Relaxed crystal structures

Ag2IF·H2O (P21), relaxed in r2SCAN+rVV10:
{"group": "P2_1", "cell": {"a": 4.644, "b": 7.848, "c": 6.064, "beta": 97.6}, "sites": [["Ag", "2a", 0.0061, 0, 0.2868], ["Ag", "2a", 0.1016, 0.6342, 0.3007], ["O", "2a", 0.2345, 0.9861, 0.9727], ["H", "2a", 0.2818, 0.8639, 0.9545], ["H", "2a", 0.4196, 1.0525, 0.9953], ["I", "2a", 0.3369, 0.2991, 0.4769], ["F", "2a", 0.3086, 0.6642, -0.0289]]}

KIO2F2 (Pca21), relaxed in r2SCAN+rVV10:
{"group": "Pca2_1", "cell": {"a": 8.345, "b": 5.537, "c": 8.673}, "sites": [["K", "4a", 0.1936, 0.465, 0.25], ["I", "4a", 0.0104, 0.0091, 0.0055], ["O", "4a", 0.2024, 0.1531, -0.0052], ["O", "4a", 0.0172, -0.1154, 0.1954], ["F", "4a", -0.0825, 0.3238, 0.0844], ["F", "4a", 0.0952, -0.3047, -0.0792]]}

KIO2F2 (Pca21), relaxed in r2SCAN+rVV10:
{"group": "Pca2_1", "cell": {"a": 8.469, "b": 5.584, "c": 8.55}, "sites": [["K", "4a", 0.5677, 0.4718, 0.25], ["I", "4a", 0.2516, 0.0379, 0.0134], ["O", "4a", 0.4418, 0.175, 0.0158], ["O", "4a", 0.1839, 0.0867, 0.2083], ["F", "4a", 0.1545, 0.353, -0.0517], ["F", "4a", 0.3405, -0.2816, 0.0853]]}

CsIO2F2 (Pca21), relaxed in r2SCAN+rVV10:
{"group": "Pca2_1", "cell": {"a": 8.773, "b": 6.078, "c": 8.914}, "sites": [["Cs", "4a", 0.1975, 0.4688, 0.25], ["I", "4a", 0.006, 0.0002, 0.0045], ["O", "4a", 0.193, 0.1149, -0.0062], ["O", "4a", -0.0014, -0.0919, 0.1945], ["F", "4a", -0.0772, 0.3004, 0.06], ["F", "4a", 0.0806, -0.3011, -0.0587]]}

RbIO2F2 (Pca21), relaxed in r2SCAN+rVV10:
{"group": "Pca2_1", "cell": {"a": 8.552, "b": 5.759, "c": 8.754}, "sites": [["Rb", "4a", 0.1928, 0.4669, 0.25], ["I", "4a", 0.0068, 0.0038, 0.0036], ["O", "4a", 0.1959, 0.1354, -0.0058], ["O", "4a", 0.0059, -0.1079, 0.194], ["F", "4a", -0.083, 0.3121, 0.0726], ["F", "4a", 0.0883, -0.3044, -0.0722]]}

RbIO2F2 (P21), relaxed in r2SCAN+rVV10:
{"group": "P2_1", "cell": {"a": 5.774, "b": 8.726, "c": 8.552, "beta": 88.92}, "sites": [["Rb", "2a", 0.4595, 0.25, 0.1954], ["Rb", "2a", 0.5192, 0.2492, 0.6869], ["I", "2a", 0.0117, 0.0007, 0.0105], ["I", "2a", 0.0012, 0.0056, 0.5051], ["O", "2a", 0.1426, -0.0262, 0.1962], ["O", "2a", -0.089, 0.1935, 0.0289], ["O", "2a", -0.1298, 0.0108, 0.6961], ["O", "2a", 0.1186, 0.1945, 0.4881], ["F", "2a", 0.3231, 0.0704, -0.0782], ["F", "2a", -0.2989, -0.0752, 0.0882], ["F", "2a", -0.3036, 0.0721, 0.4137], ["F", "2a", 0.3071, -0.0682, 0.5897]]}

KIO2F2 (P21), relaxed in r2SCAN+rVV10:
{"group": "P2_1", "cell": {"a": 5.576, "b": 8.565, "c": 8.363, "beta": 88.2}, "sites": [["K", "2a", 0.4564, 0.25, 0.1977], ["K", "2a", 0.5116, 0.2474, 0.6834], ["I", "2a", 0.0224, 0.0007, 0.0158], ["I", "2a", 0.0037, 0.0094, 0.5066], ["O", "2a", 0.1645, -0.0406, 0.2], ["O", "2a", -0.0799, 0.195, 0.0558], ["O", "2a", -0.1357, 0.0255, 0.7016], ["O", "2a", 0.1377, 0.1982, 0.4823], ["F", "2a", 0.344, 0.0797, -0.0742], ["F", "2a", -0.2946, -0.0835, 0.0951], ["F", "2a", -0.3055, 0.0821, 0.4113], ["F", "2a", 0.3147, -0.07, 0.5968]]}

RbKI2O4F4 (P21), relaxed in r2SCAN+rVV10:
{"group": "P2_1", "cell": {"a": 5.717, "b": 8.589, "c": 8.434, "beta": 87.25}, "sites": [["Rb", "2a", 0.4588, 0.25, 0.1927], ["K", "2a", 0.5071, 0.2405, 0.6803], ["I", "2a", 0.0268, -0.0082, 0.0182], ["I", "2a", 0.0054, 0.0101, 0.5065], ["O", "2a", 0.1693, -0.0571, 0.1955], ["O", "2a", -0.0551, 0.1884, 0.0626], ["O", "2a", -0.1247, 0.026, 0.703], ["O", "2a", 0.1377, 0.1978, 0.4802], ["F", "2a", 0.3428, 0.0622, -0.0816], ["F", "2a", -0.2866, -0.0821, 0.1062], ["F", "2a", -0.298, 0.084, 0.4196], ["F", "2a", 0.312, -0.0703, 0.5853]]}

KI2O5F (Cm), relaxed in r2SCAN+rVV10:
{"group": "Cm", "cell": {"a": 10.252, "b": 6.45, "c": 6.212, "beta": 126.06}, "sites": [["K", "2a", 0, 0, 0], ["I", "2a", 0.2703, 0, 0.7771], ["I", "2a", 0.7205, 0, 0.2257], ["O", "2a", 0.5072, 0, 0.9032], ["O", "4b", 0.2047, 0.285, 0.391], ["O", "4b", 0.2931, 0.2146, 0.978], ["F", "2a", 0.0213, 0, 0.5974]]}

CsI2O5F (Cm), relaxed in r2SCAN+rVV10:
{"group": "Cm", "cell": {"a": 10.619, "b": 6.852, "c": 6.294, "beta": 125.67}, "sites": [["Cs", "2a", 0, 0, 0], ["I", "2a", 0.2702, 0, 0.7832], ["I", "2a", 0.7235, 0, 0.2409], ["O", "2a", 0.5121, 0, 0.9576], ["O", "4b", 0.2313, 0.2981, 0.4281], ["O", "4b", 0.2723, 0.2006, 0.9647], ["F", "2a", 0.0316, 0, 0.5411]]}

KI2O5F (Pc), relaxed in r2SCAN+rVV10:
{"group": "Pc", "cell": {"a": 8.194, "b": 6.268, "c": 6.307, "beta": 88.32}, "sites": [["K", "2a", 0.975, 0.2338, 0.5], ["I", "2a", 0.2471, 0.2558, 0.0142], ["I", "2a", 0.6959, 0.2617, 0.0472], ["F", "2a", 0.0045, 0.2055, -0.0721], ["O", "2a", 0.4768, 0.3275, 0.1284], ["O", "2a", 0.1699, 0.4556, 0.1915], ["O", "2a", 0.2301, 0.0207, 0.1715], ["O", "2a", 0.7784, 0.4679, 0.2082], ["O", "2a", 0.7276, 0.0341, 0.2125]]}

RbI2O5F (Pc), relaxed in r2SCAN+rVV10:
{"group": "Pc", "cell": {"a": 8.405, "b": 6.383, "c": 6.371, "beta": 87.01}, "sites": [["Rb", "2a", 0.975, 0.2344, 0.5], ["I", "2a", 0.2502, 0.257, 0.0164], ["I", "2a", 0.6939, 0.2601, 0.0523], ["F", "2a", 0.0123, 0.2187, -0.0562], ["O", "2a", 0.4777, 0.3218, 0.1175], ["O", "2a", 0.1836, 0.4642, 0.1866], ["O", "2a", 0.2286, 0.0337, 0.1826], ["O", "2a", 0.7655, 0.4646, 0.2147], ["O", "2a", 0.7192, 0.0369, 0.2178]]}

KI2O5F (Pc), relaxed in r2SCAN:
{"group": "Pc", "cell": {"a": 8.282, "b": 6.349, "c": 6.422, "beta": 89.11}, "sites": [["K", "2a", 0.975, 0.237, 0.5], ["I", "2a", 0.2453, 0.253, 0.0163], ["I", "2a", 0.6951, 0.2601, 0.0466], ["F", "2a", 0.0076, 0.2117, -0.0754], ["O", "2a", 0.4785, 0.312, 0.1279], ["O", "2a", 0.1749, 0.4525, 0.1903], ["O", "2a", 0.225, 0.0214, 0.1701], ["O", "2a", 0.7759, 0.4671, 0.2023], ["O", "2a", 0.7361, 0.0363, 0.2065]]}

AgI2O5F (Pc), relaxed in r2SCAN:
{"group": "Pc", "cell": {"a": 8.079, "b": 5.84, "c": 6.35, "beta": 88.3}, "sites": [["Ag", "2a", 0.975, 0.2704, 0.5], ["I", "2a", 0.246, 0.2375, -0.0087], ["I", "2a", 0.6978, 0.2408, 0.0284], ["F", "2a", 0.0029, 0.1841, -0.106], ["O", "2a", 0.4761, 0.3043, 0.1206], ["O", "2a", 0.1568, 0.406, 0.2021], ["O", "2a", 0.2415, -0.0483, 0.0907], ["O", "2a", 0.7885, 0.4099, 0.2321], ["O", "2a", 0.7159, -0.0439, 0.1307]]}

KI2O5F (P21), relaxed in r2SCAN+rVV10:
{"group": "P2_1", "cell": {"a": 6.265, "b": 6.291, "c": 8.244, "beta": 90.1}, "sites": [["K", "2a", 0.2331, 0.5, 0.0009], ["I", "2a", 0.2547, 0.0286, 0.264], ["I", "2a", 0.2642, 0.0397, 0.7115], ["F", "2a", 0.2088, -0.0669, 0.0244], ["O", "2a", 0.3234, 0.1383, 0.4993], ["O", "2a", 0.4634, 0.199, 0.1959], ["O", "2a", 0.028, 0.1977, 0.2436], ["O", "2a", 0.4664, 0.1997, 0.8037], ["O", "2a", 0.0316, 0.1953, 0.7514]]}
